Relaxed surfaces of AuSc31Se32S16 (C2/m)

Miller indices refer to the conventional cell with roughly a = 13.1 Å, b = 22.9 Å, c = 13.0 Å, beta = 107.5°. A slab's termination, or an adsorbate's site, needn't be the most stable one. Unless it was free, the lattice is the bulk crystal's, which may come from another functional.

A (010) slab (1 Au, 16 S, 31 Sc and 32 Se atoms), relaxed in r2SCAN with the first 24 atoms held:
80
Lattice="13.0447 0 0 -4.042 12.488 0 0 0 24.4135" pbc="T T F"
Se 1.057 1.457 11.131
Se 7.946 11.031 11.131
Se 7.616 1.551 11.231
Sc 5.46 3.11 11.205
Sc 11.905 3.106 11.161
Se 3.322 4.723 11.234
Se 9.83 4.783 11.247
Se -0.827 7.705 11.247
Se 5.68 7.765 11.234
Sc -2.903 9.382 11.161
Sc 3.543 9.378 11.205
Se 1.387 10.937 11.231
Sc 0 0 13.24
Sc 6.522 0 13.201
Se 4.352 1.585 13.199
Se 10.882 1.582 13.197
Se 0.116 4.617 13.167
Se 6.639 4.646 13.179
Sc -2.021 6.244 13.205
Sc 4.501 6.244 13.223
Se 2.363 7.842 13.179
Se 8.886 7.871 13.167
Se -1.879 10.906 13.197
Se 4.651 10.903 13.199
Se 7.513 1.655 7.394
Se 3.379 4.612 7.398
Se 9.951 4.645 7.375
Se -0.948 7.843 7.375
Se 5.623 7.876 7.398
Se 1.489 10.833 7.394
Se 1.004 1.488 7.494
Se 7.998 11 7.494
Sc 5.447 3.11 7.746
Sc 3.555 9.378 7.746
Sc 11.883 2.992 7.801
Sc -2.88 9.496 7.801
Au 0 0 9.304
Sc 6.522 0 9.278
Sc 2.214 3.13 9.282
Sc 8.684 3.226 9.272
S -0.004 4.518 9.333
Sc -2.021 6.244 9.253
Sc 4.501 6.244 9.278
S 9.007 7.97 9.333
Sc 0.319 9.262 9.272
Sc 6.789 9.358 9.282
S 4.389 1.639 9.373
S 10.672 1.75 9.445
S 6.507 4.613 9.362
S 2.496 7.875 9.362
S -1.67 10.738 9.445
S 4.613 10.849 9.373
S 1.077 1.471 15.041
S 7.597 1.472 15.045
S 3.422 4.77 15.045
S 9.939 4.775 15.045
S -0.936 7.713 15.045
S 5.581 7.718 15.045
S 1.406 11.016 15.045
S 7.926 11.017 15.041
Sc 9.778 0.005 15.144
Sc 5.511 3.123 15.136
Sc 12.024 3.126 15.128
Sc 1.237 6.233 15.11
Sc 7.765 6.255 15.11
Sc -3.021 9.362 15.128
Sc 3.491 9.365 15.136
Sc -0.775 12.483 15.144
Sc 0 0 16.668
Sc 6.522 0 16.664
Sc -2.021 6.244 16.66
Sc 4.501 6.244 16.663
Se 4.462 1.498 17.014
Se 10.986 1.495 17.018
Se 0.043 4.745 16.997
Se 6.571 4.754 16.996
Se 2.432 7.734 16.996
Se 8.96 7.743 16.997
Se -1.983 10.993 17.018
Se 4.541 10.99 17.014

A (100) slab (2 Au, 32 S, 62 Sc and 64 Se atoms), relaxed in r2SCAN with the first 96 atoms held:
160
Lattice="13.0447 0 0 0 22.8664 0 0 0 30.5309" pbc="T T F"
Sc 4.501 0 12.143
Sc 11.024 0 12.143
Sc 4.501 3.874 12.143
Sc 11.024 3.856 12.143
Sc 1.242 5.69 12.128
Sc 11.024 7.542 12.143
Sc 4.501 7.581 12.143
Sc 4.501 11.433 12.143
Au 11.024 11.433 12.143
Sc 4.501 15.285 12.143
Sc 11.024 15.325 12.143
Sc 1.242 17.176 12.128
Sc 4.501 18.993 12.143
Sc 11.024 19.01 12.143
Sc 7.76 5.69 12.159
Sc 7.76 17.176 12.159
Se 12.218 1.899 13.604
S 5.561 5.717 13.561
S 12.09 5.72 13.56
Se 12.081 9.651 13.601
Se 12.081 13.215 13.601
S 5.561 17.149 13.561
S 12.09 17.146 13.56
Se 12.218 20.968 13.604
Se 5.68 1.885 13.664
Se 2.363 3.83 13.742
Se 2.331 7.583 13.729
Se 8.861 7.585 13.725
Se 5.595 9.551 13.694
Se 5.595 13.315 13.694
Se 2.331 15.283 13.729
Se 8.861 15.281 13.725
Se 2.363 19.036 13.742
Se 5.68 20.981 13.664
S 2.514 0 13.827
Se 8.886 3.818 13.771
S 2.388 11.433 13.843
Se 8.886 19.048 13.771
S 9.002 0 13.88
S 8.7 11.433 14
Sc 0.321 0 15.165
Sc 6.772 0 15.235
Sc 9.884 9.621 15.25
Sc 9.884 13.246 15.25
Sc 10.142 1.812 15.281
Sc 3.543 1.857 15.278
Sc 3.491 5.717 15.265
Sc 10.013 5.717 15.265
Sc 3.439 9.577 15.253
Sc 0.209 11.433 15.296
Sc 3.439 13.29 15.253
Sc 3.491 17.15 15.265
Sc 10.013 17.15 15.265
Sc 3.543 21.01 15.278
Sc 10.142 21.054 15.281
Sc 6.661 11.433 15.366
S 11.326 0 16.531
S 4.594 0 16.688
S 4.468 11.433 16.704
S 11.024 11.433 16.651
Se 1.387 1.882 16.837
Se 11.166 3.848 16.806
Se 4.651 3.85 16.802
Se 4.618 7.603 16.789
Se 11.14 7.615 16.76
Se 4.618 15.263 16.789
Se 11.14 15.252 16.76
Se 4.651 19.016 16.802
Se 11.166 19.018 16.806
Se 1.387 20.984 16.837
Se 7.946 1.782 16.93
Se 1.301 9.548 16.867
Se 7.809 9.534 16.927
Se 1.301 13.319 16.867
Se 7.809 13.332 16.927
Se 7.946 21.084 16.93
S 1.421 5.716 16.969
S 7.936 5.713 16.971
S 1.421 17.151 16.969
S 7.936 17.153 16.971
Sc 2.48 0 18.387
Au 9.003 0 18.387
Sc 2.48 3.852 18.387
Sc 9.003 3.891 18.387
Sc 5.739 5.743 18.403
Sc 12.266 5.743 18.372
Sc 2.48 7.559 18.387
Sc 9.003 7.577 18.387
Sc 2.48 11.433 18.387
Sc 9.003 11.433 18.387
Sc 2.48 15.307 18.387
Sc 9.003 15.29 18.387
Sc 5.739 17.123 18.403
Sc 12.266 17.123 18.372
Sc 2.48 19.014 18.387
Sc 9.003 18.975 18.387
Se 7.59 20.915 7.441
Se 7.633 2.012 7.499
S 11.091 22.737 7.62
S 4.217 22.755 7.673
Sc 8.665 22.792 8.685
Sc 5.647 1.561 8.928
Sc 11.849 1.598 9.147
Sc 5.705 20.93 9.083
Sc 11.885 20.938 9.255
Sc 2.507 22.81 9.335
Sc 5.46 5.792 9.395
Sc 11.906 5.893 9.355
Se 0.056 3.81 10.134
Se 12.824 14.505 10.337
Se 6.623 3.859 10.441
Se 10.814 13.266 10.387
Se 0.015 18.959 10.352
S 0.112 22.807 10.369
Se 3.415 1.971 10.539
Se 0.246 7.544 10.492
Se 6.59 7.686 10.476
Se 6.53 18.969 10.548
S 6.613 22.817 10.479
Se 9.852 1.882 10.618
S 9.896 5.715 10.636
S 3.403 5.768 10.63
Se 10.148 9.585 10.705
Se 3.354 20.919 10.663
Se 9.814 21.007 10.657
Se 6.536 15.048 10.754
S 3.263 17.077 10.815
S 9.88 17.155 10.862
S 3.719 5.644 19.716
S 10.147 5.721 19.668
Se 0.445 3.614 19.777
Se 9.879 21.018 19.826
Se 3.627 9.486 19.868
Se 10.212 9.574 19.874
Se 10.174 13.315 19.913
S 10.13 17.148 19.895
S 3.578 17.201 19.901
Se 0.451 7.536 19.982
Se 3.566 13.405 19.992
Se 6.736 18.977 20.039
Se 9.213 1.833 20.144
S 0.368 11.384 20.052
Se 0.359 15.292 20.09
Se 0.391 19.119 20.054
Se 7.203 3.072 20.194
Se 6.966 7.526 20.178
S 6.87 11.374 20.162
Se 6.925 15.243 20.397
Sc 1.521 17.225 21.136
Sc 4.475 11.377 21.196
Sc 8.121 17.326 21.176
Sc 8.141 9.505 21.276
Sc 1.277 9.497 21.447
Sc 8.178 13.031 21.384
Sc 1.335 12.995 21.603
Sc 11.361 11.359 21.846
S 2.765 11.321 22.858
S 8.935 11.303 22.911
Se 12.393 13.446 23.031
Se 12.436 9.481 23.09

A (10-1) slab (2 Au, 32 S, 62 Sc and 64 Se atoms), relaxed in r2SCAN with the first 80 atoms held:
160
Lattice="15.3947 0 0 0 22.8664 0 0 0 23.2936" pbc="T T F"
Se 5.745 9.534 10.306
Sc 3.808 11.433 10.288
Se 5.745 13.332 10.306
Au 7.628 0 10.42
Sc 11.49 0 10.386
Sc 15.326 0 10.42
Se 5.828 1.782 10.415
Se 9.429 1.782 10.426
Se 13.403 1.885 10.354
Sc 7.628 3.891 10.42
Sc 15.326 3.874 10.42
S 5.855 5.713 10.384
S 13.556 5.717 10.39
Sc 7.628 7.577 10.42
Sc 15.326 7.581 10.42
Se 1.828 9.551 10.401
Se 13.428 9.551 10.44
Sc 7.628 11.433 10.42
Sc 15.326 11.433 10.42
Se 1.828 13.315 10.401
Se 13.428 13.315 10.44
Sc 7.628 15.29 10.42
Sc 15.326 15.285 10.42
S 13.556 17.149 10.39
S 5.855 17.153 10.384
Sc 7.628 18.975 10.42
Sc 15.326 18.993 10.42
Se 13.403 20.981 10.354
Se 5.828 21.084 10.415
Se 9.429 21.084 10.426
Sc 3.767 0 10.455
Se 1.854 1.885 10.487
S 1.701 5.717 10.45
S 9.401 5.713 10.457
Se 9.512 9.534 10.535
Se 9.512 13.332 10.535
S 1.701 17.149 10.45
S 9.401 17.153 10.457
Se 1.854 20.981 10.487
Sc 11.449 11.433 10.553
S 3.892 11.433 12.741
S 11.585 0 13.003
S 15.123 0 13.017
Sc 13.344 1.857 13.031
Se 3.815 3.818 13.026
Se 11.459 3.85 13.023
Se 3.763 7.585 13.032
Se 11.489 7.603 13.042
Sc 5.599 9.621 12.97
Sc 5.599 13.246 12.97
Se 3.763 15.281 13.032
Se 11.489 15.263 13.042
Se 3.815 19.048 13.026
Se 11.459 19.016 13.023
Sc 13.344 21.01 13.031
S 3.972 0 13.056
Se 7.61 3.848 13.1
Se 15.28 3.83 13.089
Sc 1.849 5.69 13.055
Sc 5.687 5.717 13.066
Sc 9.524 5.743 13.076
Sc 13.384 5.717 13.066
Se 7.558 7.615 13.106
Se 15.309 7.583 13.108
Sc 13.425 9.577 13.101
S 7.402 11.433 13.076
S 11.646 11.433 13.115
S 15.183 11.433 13.129
Sc 13.425 13.29 13.101
Se 7.558 15.252 13.106
Se 15.309 15.283 13.108
Sc 5.687 17.15 13.066
Sc 9.524 17.123 13.076
Sc 13.384 17.15 13.066
Sc 1.849 17.176 13.055
Se 7.61 19.018 13.1
Se 15.28 19.036 13.089
Sc 5.775 1.812 13.161
Sc 5.775 21.054 13.161
S 7.481 0 13.391
S 8.248 0 6.859
Se 11.414 3.868 7.43
Se 3.707 7.551 7.424
Se 3.707 15.315 7.424
Se 11.414 18.999 7.43
Se 3.731 3.863 7.483
Se 11.422 7.556 7.482
Se 11.422 15.311 7.482
Se 3.731 19.003 7.483
Sc 9.633 1.754 7.732
Se 7.651 3.871 7.72
Se 15.37 3.858 7.711
Se 15.341 7.545 7.696
Se 7.683 7.568 7.706
S 3.56 11.433 7.745
Se 7.683 15.298 7.706
Se 15.341 15.322 7.696
Se 7.651 18.995 7.72
Se 15.37 19.009 7.711
Sc 9.633 21.113 7.732
S 0.223 0 7.832
Sc 1.859 9.619 7.837
S 0.137 11.433 7.829
S 7.946 11.433 7.839
Sc 1.859 13.247 7.837
S 3.643 0 7.943
S 11.41 0 7.943
Sc 1.931 1.817 7.914
Sc 1.933 5.712 7.947
Sc 5.552 5.724 7.915
Sc 9.621 5.706 7.95
Sc 13.242 5.705 7.925
Sc 5.552 17.143 7.915
Sc 1.933 17.154 7.947
Sc 9.621 17.16 7.95
Sc 13.242 17.161 7.925
Sc 1.931 21.049 7.914
Sc 9.648 9.614 7.957
S 11.351 11.433 8.025
Sc 9.648 13.253 7.957
Sc 0.055 0 15.49
Sc 11.369 0 15.519
Sc 7.806 11.433 15.522
Sc 3.664 0 15.56
Sc 3.707 3.89 15.594
Sc 11.392 3.887 15.597
S 1.998 5.721 15.586
S 9.697 5.726 15.594
Sc 3.722 7.513 15.592
Sc 11.424 7.519 15.605
Sc 0.125 11.433 15.577
Sc 11.434 11.433 15.608
Sc 11.424 15.348 15.605
Sc 3.722 15.354 15.592
S 1.998 17.146 15.586
S 9.697 17.14 15.594
Sc 3.707 18.976 15.594
Sc 11.392 18.979 15.597
Se 13.346 1.839 15.74
S 5.426 5.718 15.666
S 13.12 5.698 15.663
S 5.426 17.148 15.666
S 13.12 17.168 15.663
Se 13.346 21.027 15.74
Sc 7.741 0 15.786
Se 13.403 9.578 15.826
Se 5.586 9.663 15.786
Se 5.586 13.204 15.786
Se 13.403 13.289 15.826
Se 5.607 1.868 15.884
Se 5.607 20.998 15.884
Se 1.869 1.847 15.992
Se 9.616 9.592 16.038
Au 3.782 11.433 15.963
Se 9.616 13.274 16.038
Se 1.869 21.019 15.992
Se 9.623 1.85 16.149
Se 9.623 21.017 16.149
Se 2.016 9.669 16.186
Se 2.016 13.198 16.186

A (131) slab (2 Au, 32 S, 62 Sc and 64 Se atoms), relaxed in r2SCAN with the first 80 atoms held:
160
Lattice="17.0654 0 0 -6.4683 20.1511 0 0 0 23.3298" pbc="T T F"
S 11.205 0.795 10.202
S 2.62 0.868 10.224
S -0.607 10.938 10.225
S 7.817 11.213 10.243
Sc 5.076 1.629 10.301
Sc 13.645 1.604 10.27
Sc 1.745 3.337 10.344
Se 12.839 4.14 10.297
Se 4.316 4.206 10.291
Sc 7.024 4.947 10.337
Se 6.229 7.576 10.333
Sc 0.106 8.356 10.333
Au 8.639 8.356 10.333
Se 2.668 9.147 10.305
Se 11.049 9.137 10.332
Sc 1.845 11.706 10.304
Sc 10.254 11.766 10.329
Sc -1.533 13.376 10.322
Sc 7 13.526 10.314
Se 1.024 14.265 10.306
Se 9.584 14.35 10.3
Se 11.391 17.643 10.301
Se 2.824 17.66 10.347
Sc -3.128 18.432 10.333
Sc 5.405 18.432 10.333
Se 7.986 19.203 10.319
Se 7.694 2.362 10.366
Se 16.254 2.447 10.36
Sc 10.278 3.186 10.352
Sc 15.433 5.007 10.362
S 9.461 5.499 10.423
S 0.819 5.774 10.441
Se 14.61 7.565 10.361
Se 12.961 12.506 10.375
Se 4.438 12.572 10.368
Sc 3.633 15.108 10.396
Sc 12.202 15.083 10.365
S -2.408 15.845 10.442
Se -0.581 19.22 10.365
S 6.073 15.918 10.464
S -1.587 5.041 12.932
S 6.989 5.034 12.894
Sc 9.453 5.726 12.912
Se 8.617 8.342 12.866
S -4.823 15.123 12.937
Se 5.082 1.739 13.017
Se 13.643 1.652 13.034
Sc 7.66 2.459 13.041
Sc 16.193 2.459 13.041
Se 1.677 3.266 13.048
Sc 0.851 5.804 12.996
Sc 6.045 7.461 13.05
Se 0.084 8.361 13.007
Sc 2.73 9.162 13.047
Se 1.891 11.687 13.038
Sc 4.426 12.534 13.041
Sc 12.958 12.534 13.041
Se -1.547 13.333 13.015
Se 6.961 13.382 13.043
S 3.682 15.141 12.953
Sc -2.395 15.876 12.984
Sc 6.121 15.907 13.035
Sc 2.807 17.608 13.032
Sc 11.328 17.579 13.014
Se -3.184 18.436 13.014
Se 5.35 18.471 13.026
Se 10.238 3.179 13.064
Se 3.501 6.597 13.056
Se 12.035 6.632 13.068
Sc 14.589 7.49 13.067
Sc 11.246 9.193 13.098
S 5.169 9.928 13.129
S 13.674 9.946 13.145
Se 10.399 11.735 13.067
Se 8.767 16.708 13.074
Sc 8 19.265 13.085
Se 0.235 16.726 13.216
Sc -0.601 19.342 13.169
S 1.862 20.035 13.188
S 10.438 20.028 13.15
Se 5.3 9.957 7.149
Se 13.811 9.988 7.23
Se 2.073 20.033 7.174
Se 10.616 20.047 7.163
S 9.004 16.883 7.297
S 3.681 6.792 7.386
S 12.183 6.81 7.373
S 0.434 16.874 7.364
Se 10.36 3.295 7.626
Se 6.799 4.994 7.607
Se 15.291 5.005 7.636
Se 0.16 8.38 7.597
Se -1.439 13.425 7.644
Se 7.089 13.533 7.6
Se 12.09 15.06 7.638
Se 5.484 18.415 7.591
Se -3.045 18.465 7.599
Sc 11.075 0.807 7.746
S 4.997 1.55 7.699
S 13.555 1.517 7.681
Se 1.816 3.372 7.66
Sc 4.285 4.298 7.74
Sc 12.774 4.32 7.745
Sc 6.04 7.487 7.717
Sc 14.55 7.502 7.743
Se 8.687 8.392 7.75
Sc 2.849 9.167 7.72
Sc 11.379 9.185 7.746
S 1.761 11.618 7.703
S 10.242 11.631 7.73
Sc 1.012 14.415 7.746
Sc 9.563 14.425 7.727
Se 3.526 15.063 7.66
Sc 2.806 17.57 7.725
Sc 11.368 17.575 7.687
Sc 8.165 19.235 7.728
Sc 2.509 0.858 7.778
Sc -0.712 10.927 7.778
Sc 7.741 11.026 7.847
Sc -0.375 19.246 7.768
Au 0.548 15.874 15.48
Sc 13.414 1.606 15.627
Sc 4.899 1.732 15.62
Sc 12.034 6.428 15.624
Sc 3.498 6.512 15.633
Sc 13.778 9.934 15.599
Sc 5.304 9.957 15.576
Sc 8.814 16.586 15.635
Sc 1.911 20.013 15.637
Sc 10.576 20.056 15.601
Sc 10.221 3.277 15.661
Sc 1.689 3.361 15.672
Se 9.519 5.816 15.663
Se 0.972 5.872 15.716
Se 5.998 7.445 15.698
Se 14.478 7.425 15.738
S 2.821 9.226 15.676
S 11.285 9.264 15.665
Sc 1.742 11.604 15.661
Sc 10.225 11.736 15.653
Sc -1.461 13.245 15.662
Sc 7.034 13.415 15.651
Se -1.991 15.788 15.69
Se 2.634 17.348 15.684
Se 11.281 17.533 15.706
S 8.085 19.335 15.683
S -0.572 19.569 15.678
Se 16.096 2.437 15.766
Se 7.602 2.467 15.776
Se 4.368 12.493 15.763
Se 12.929 12.493 15.796
Se 6.297 15.911 15.765
S 9.403 14.102 16.021
S 12.593 3.967 16.059
S 4.048 4.088 16.087
Se -0.737 10.745 16.054
Se 10.948 0.77 16.173
Se 2.434 0.903 16.206
Se 7.779 10.929 16.19
S 0.774 13.759 16.653
